Relaxed structures: ZnSe0.25Te0.75/MgS on ZnSe0.79Te0.21(110)

Each layer is strained to the substrate's lattice, and an alloy is one quasirandom cell.

Bulk ZnSe0.25Te0.75, strained in its (110) plane (4 Se, 12 Te and 16 Zn atoms), relaxed in r2SCAN+rVV10:
32
Lattice="8.1162 0 0 0 11.478 0 0 0 8.7382" pbc="T T T"
Se 2.016 4.248 1.116
Te 6.098 4.234 1.106
Zn 0.094 5.72 1.09
Zn 3.961 5.707 1.1
Se 2.005 10.013 1.109
Te 6.101 10.04 1.111
Zn 3.949 11.441 1.093
Zn 0.1 0.036 1.191
Zn 1.946 2.904 3.18
Se 0.06 1.371 3.257
Te 4.019 1.373 3.261
Zn 6.19 2.775 3.272
Te 0.048 7.16 3.256
Te 4.004 7.155 3.261
Zn 6.081 8.634 3.271
Zn 2.027 8.807 3.28
Zn 0.115 0.068 5.359
Te 2.013 4.216 5.449
Te 6.105 4.233 5.443
Se 2.002 10.019 5.444
Te 6.105 10.049 5.446
Zn 0.019 5.815 5.462
Zn 4.04 5.779 5.453
Zn 3.937 11.462 5.455
Zn 6.102 2.852 7.645
Zn 2.015 8.828 7.644
Te 0.055 1.345 7.661
Te 4.007 1.369 7.658
Te 0.05 7.164 7.665
Te 4.011 7.168 7.66
Zn 6.1 8.667 7.656
Zn 2.018 2.996 7.756

Bulk MgS, strained in its (110) plane (MgS), relaxed in r2SCAN+rVV10:
{"group": "Imm2", "cell": {"a": 3.94, "b": 4.058, "c": 5.739}, "sites": [["Mg", "2a", 0, 0, 0.2524], ["S", "2b", 0, 0.5, 0.4976]]}

A superlattice of the two layers (32 Mg, 32 S, 8 Se, 24 Te and 32 Zn atoms), relaxed in r2SCAN:
128
Lattice="8.1162 0 0 0 11.478 0 0 0 33.2355" pbc="T T T"
Zn 3.971 0.096 0.952
Zn 0.084 5.842 0.98
Zn 3.968 5.82 1.008
Zn 0.081 0.187 1.077
Se 2.012 4.345 1.079
Te 6.098 4.328 1.099
Se 2.003 10.147 1.12
Te 6.108 10.125 1.055
Se 0.049 1.489 3.188
Te 4.014 1.475 3.174
Zn 1.945 3.027 3.154
Te 0.046 7.281 3.177
Te 3.992 7.276 3.19
Zn 6.177 2.898 3.275
Zn 6.073 8.763 3.254
Zn 2.02 8.948 3.278
Zn 0.097 0.192 5.299
Zn 3.93 0.11 5.392
Te 2.009 4.331 5.422
Te 6.099 4.358 5.433
Zn 0.019 5.934 5.391
Zn 4.032 5.901 5.39
Se 1.991 10.149 5.433
Te 6.095 10.169 5.426
Te 0.043 1.462 7.619
Te 4.002 1.49 7.61
Zn 6.095 2.977 7.64
Te 0.04 7.278 7.614
Te 4.005 7.288 7.609
Zn 6.093 8.789 7.645
Zn 2.006 8.94 7.633
Zn 2.006 3.108 7.737
Zn 3.95 0.083 9.785
Se 2.012 4.371 9.832
Te 6.095 4.352 9.843
Zn 0.088 5.842 9.787
Zn 3.961 5.827 9.785
Se 2.002 10.136 9.829
Te 6.096 10.149 9.848
Zn 0.09 0.152 9.89
Zn 1.944 3.041 11.916
Se 0.054 1.502 11.952
Te 4.008 1.496 11.962
Zn 6.178 2.896 12.024
Te 0.045 7.278 11.964
Te 3.991 7.27 11.958
Zn 6.071 8.745 12.027
Zn 2.022 8.933 12.011
Zn 0.089 0.203 14.042
Zn 4.038 5.892 14.144
Zn 3.944 0.126 14.164
Te 2.005 4.328 14.208
Te 6.099 4.344 14.205
Zn 0.008 5.936 14.169
Se 1.996 10.162 14.169
Te 6.097 10.167 14.202
Te 4.038 7.284 16.344
Zn 2.017 8.909 16.343
Te 0.014 1.448 16.351
Te 4.041 1.463 16.399
Te 0.014 7.278 16.383
Zn 6.095 3.03 16.475
Zn 2.018 3.056 16.514
Zn 6.091 8.846 16.477
S 2.032 4.245 18.524
S 6.087 4.234 18.491
Mg 4.059 5.606 18.547
S 2.031 9.966 18.468
S 6.087 9.97 18.534
Mg 0.001 5.594 18.57
Mg 0.005 11.313 18.58
Mg 4.055 11.313 18.603
Mg 6.091 2.731 20.442
Mg 2.033 8.462 20.421
S 0.004 1.343 20.499
S 4.063 1.345 20.516
Mg 2.034 2.727 20.458
S 0.005 7.076 20.506
S 4.062 7.075 20.496
Mg 6.092 8.457 20.462
S 2.036 4.196 22.43
S 6.094 4.198 22.417
S 2.036 9.931 22.406
S 6.095 9.937 22.425
Mg 0.009 5.597 22.457
Mg 4.063 5.598 22.452
Mg 0.008 11.338 22.453
Mg 4.064 11.334 22.46
S 0.01 1.326 24.416
S 4.065 1.329 24.413
Mg 2.037 2.731 24.398
Mg 6.096 2.728 24.383
S 0.01 7.07 24.412
S 4.065 7.069 24.411
Mg 2.037 8.474 24.388
Mg 6.096 8.468 24.389
S 6.096 4.199 26.345
S 6.096 9.94 26.348
S 2.037 4.194 26.366
Mg 0.01 5.599 26.373
Mg 4.065 5.6 26.377
S 2.037 9.932 26.366
Mg 0.01 11.339 26.385
Mg 4.065 11.336 26.373
S 4.069 1.324 28.335
Mg 2.037 2.719 28.328
Mg 6.095 2.731 28.305
S 0.005 7.067 28.336
S 4.069 7.068 28.342
Mg 2.035 8.464 28.338
Mg 6.096 8.471 28.303
S 0.005 1.321 28.359
S 2.037 4.207 30.274
S 6.091 4.208 30.259
Mg 0.016 5.592 30.3
Mg 4.054 5.6 30.313
S 2.035 9.934 30.304
S 6.095 9.938 30.263
Mg 0.016 11.329 30.337
Mg 4.056 11.324 30.297
S 4.019 1.363 32.222
Mg 6.091 2.664 32.159
S 0.048 7.094 32.241
Mg 6.094 8.394 32.166
S 0.045 1.368 32.278
Mg 2.032 2.792 32.261
S 4.018 7.092 32.269
Mg 2.029 8.539 32.317
